Relaxed structures from a DFT study of HCl adsorbed on AlN(10-10), with one F on each top Al and one H on each top N

They can include metastable forms and reference structures, such as a clean host or a free molecule. Learned potentials proposed many of the starting structures, and made any amorphous part.

A slab (Al48ClF12H13N48), relaxed in r2SCAN+rVV10 with the first 60 atoms held:
122
Lattice="10.556 0 0 -4.6852 8.7729 0 0 0 29" pbc="T T F"
F 1.662 0.183 5
F 4.399 1.645 5
F 7.137 3.107 5
F -0.681 4.57 5
F 2.057 6.031 5
F 4.794 7.494 5
H 8.136 1.237 5.637
H 0.318 2.699 5.636
H 3.056 4.161 5.636
H 5.794 5.623 5.637
H -2.025 7.085 5.637
H 0.713 8.548 5.637
Al 1.38 0.71 6.552
N 8.307 0.917 6.597
Al 4.118 2.172 6.552
N 0.489 2.379 6.597
Al 6.856 3.635 6.552
N 3.227 3.841 6.597
Al -0.963 5.097 6.552
N 5.964 5.304 6.597
Al 1.775 6.559 6.552
N -1.854 6.766 6.597
Al 4.513 8.021 6.552
N 0.884 8.228 6.597
Al 6.636 0.751 7.45
Al -1.182 2.213 7.45
Al 1.556 3.675 7.45
Al 4.294 5.137 7.45
Al -3.524 6.599 7.45
Al -0.787 8.061 7.45
N 3.015 0.944 7.467
N 5.753 2.406 7.467
N -2.066 3.868 7.467
N 0.672 5.33 7.467
N 3.41 6.792 7.467
N -4.408 8.254 7.467
Al 0 0 9.25
N 6.924 0.213 9.236
Al 2.738 1.462 9.25
N -0.894 1.675 9.236
Al 5.476 2.924 9.25
N 1.843 3.137 9.236
Al -2.342 4.386 9.25
N 4.581 4.599 9.236
Al 0.395 5.848 9.25
N -3.237 6.062 9.236
Al 3.133 7.311 9.25
N -0.499 7.524 9.236
Al 5.278 0.001 10.14
Al 8.015 1.463 10.14
Al 0.197 2.925 10.14
Al 2.935 4.387 10.14
Al 5.673 5.849 10.14
Al -2.146 7.311 10.14
N 1.646 0.213 10.15
N 4.383 1.675 10.15
N 7.121 3.137 10.151
N -0.697 4.6 10.151
N 2.041 6.062 10.15
N 4.779 7.524 10.15
Al 1.369 0.732 11.94
N 8.293 0.944 11.929
Al 4.106 2.194 11.94
N 0.475 2.406 11.929
Al 6.844 3.656 11.94
N 3.212 3.868 11.93
Al -0.973 5.119 11.94
N 5.949 5.33 11.929
Al 1.764 6.581 11.94
N -1.867 6.793 11.929
Al 4.502 8.043 11.94
N 0.871 8.255 11.93
Al 6.648 0.731 12.831
N 3.015 0.946 12.844
Al -1.17 2.192 12.828
N 5.752 2.405 12.843
Al 1.567 3.655 12.83
N -2.065 3.867 12.84
Al 4.303 5.119 12.829
N 0.673 5.33 12.843
Al -3.514 6.581 12.827
N 3.409 6.794 12.845
Al -0.776 8.044 12.829
N -4.408 8.255 12.842
Al -0.007 0.015 14.63
N 6.928 0.214 14.617
Al 2.728 1.481 14.632
N -0.892 1.672 14.612
Al 5.464 2.945 14.627
N 1.841 3.135 14.617
Al -2.354 4.409 14.623
N 4.579 4.598 14.611
Al 0.386 5.871 14.626
N -3.237 6.061 14.608
Al 3.124 7.33 14.632
N -0.496 7.526 14.611
N 1.665 0.185 15.476
Al 8.027 1.449 15.522
N 4.399 1.65 15.483
Al 0.203 2.909 15.521
N 7.135 3.114 15.473
Al 2.945 4.367 15.527
N -0.685 4.576 15.472
Al 5.686 5.827 15.524
N 2.054 6.035 15.483
Al -2.133 7.288 15.524
N 4.792 7.493 15.477
Al 0.604 8.754 15.527
H 4.229 1.97 16.443
H 6.965 3.435 16.433
H -0.856 4.896 16.432
H 1.883 6.355 16.443
H 1.489 0.451 16.453
H 4.668 7.79 16.454
F 8.311 0.989 17.099
F 0.426 2.422 17.101
F 3.215 3.834 17.08
F 5.971 5.277 17.069
F -1.833 6.745 17.067
F 0.897 8.234 17.08
H -0.348 0.732 18.38
Cl -4.444 8.374 18.569

A slab (Al48ClF12H13N48), relaxed in r2SCAN+rVV10 with the first 60 atoms held:
122
Lattice="10.556 0 0 -4.6852 8.7729 0 0 0 29" pbc="T T F"
F 1.662 0.183 5
F 4.399 1.645 5
F 7.137 3.107 5
F -0.681 4.57 5
F 2.057 6.031 5
F 4.794 7.494 5
H 8.136 1.237 5.637
H 0.318 2.699 5.636
H 3.056 4.161 5.636
H 5.794 5.623 5.637
H -2.025 7.085 5.637
H 0.713 8.548 5.637
Al 1.38 0.71 6.552
N 8.307 0.917 6.597
Al 4.118 2.172 6.552
N 0.489 2.379 6.597
Al 6.856 3.635 6.552
N 3.227 3.841 6.597
Al -0.963 5.097 6.552
N 5.964 5.304 6.597
Al 1.775 6.559 6.552
N -1.854 6.766 6.597
Al 4.513 8.021 6.552
N 0.884 8.228 6.597
Al 6.636 0.751 7.45
Al -1.182 2.213 7.45
Al 1.556 3.675 7.45
Al 4.294 5.137 7.45
Al -3.524 6.599 7.45
Al -0.787 8.061 7.45
N 3.015 0.944 7.467
N 5.753 2.406 7.467
N -2.066 3.868 7.467
N 0.672 5.33 7.467
N 3.41 6.792 7.467
N -4.408 8.254 7.467
Al 0 0 9.25
N 6.924 0.213 9.236
Al 2.738 1.462 9.25
N -0.894 1.675 9.236
Al 5.476 2.924 9.25
N 1.843 3.137 9.236
Al -2.342 4.386 9.25
N 4.581 4.599 9.236
Al 0.395 5.848 9.25
N -3.237 6.062 9.236
Al 3.133 7.311 9.25
N -0.499 7.524 9.236
Al 5.278 0.001 10.14
Al 8.015 1.463 10.14
Al 0.197 2.925 10.14
Al 2.935 4.387 10.14
Al 5.673 5.849 10.14
Al -2.146 7.311 10.14
N 1.646 0.213 10.15
N 4.383 1.675 10.15
N 7.121 3.137 10.151
N -0.697 4.6 10.151
N 2.041 6.062 10.15
N 4.779 7.524 10.15
Al 1.368 0.731 11.939
N 8.292 0.944 11.93
Al 4.107 2.194 11.939
N 0.474 2.406 11.929
Al 6.844 3.656 11.941
N 3.213 3.869 11.929
Al -0.975 5.118 11.941
N 5.95 5.331 11.93
Al 1.764 6.581 11.94
N -1.869 6.792 11.929
Al 4.501 8.043 11.94
N 0.87 8.255 11.929
Al 6.647 0.73 12.83
N 3.015 0.942 12.84
Al -1.173 2.194 12.829
N 5.753 2.405 12.843
Al 1.566 3.657 12.827
N -2.067 3.869 12.845
Al 4.304 5.119 12.829
N 0.672 5.331 12.841
Al -3.513 6.579 12.83
N 3.41 6.794 12.844
Al -0.775 8.04 12.828
N -4.409 8.254 12.843
Al 10.544 0.021 14.626
N 6.921 0.211 14.617
Al 2.726 1.485 14.622
N 9.658 1.674 14.611
Al 5.465 2.946 14.626
N 1.843 3.137 14.608
Al -2.352 4.405 14.632
N 4.584 4.601 14.611
Al 0.388 5.863 14.629
N -3.234 6.062 14.616
Al 3.123 7.33 14.631
N -0.497 7.52 14.612
N 1.659 0.19 15.472
Al 8.025 1.442 15.527
N 4.395 1.651 15.472
Al 0.209 2.902 15.524
N 7.133 3.11 15.483
Al 2.947 4.364 15.524
N -0.684 4.569 15.476
Al 5.684 5.83 15.527
N 2.059 6.034 15.476
Al -2.135 7.298 15.521
N 4.794 7.498 15.482
Al 0.597 8.757 15.521
H 1.489 0.51 16.433
H 4.223 1.971 16.433
H 6.962 3.43 16.443
H 4.623 7.818 16.443
H -0.808 4.866 16.453
H 1.883 6.301 16.452
F 8.295 0.909 17.079
F 0.495 2.352 17.068
F 3.247 3.82 17.068
F 5.977 5.309 17.079
F -1.852 6.839 17.099
F 0.82 8.267 17.1
H 0.036 6.572 18.364
Cl 0.618 5.439 18.562
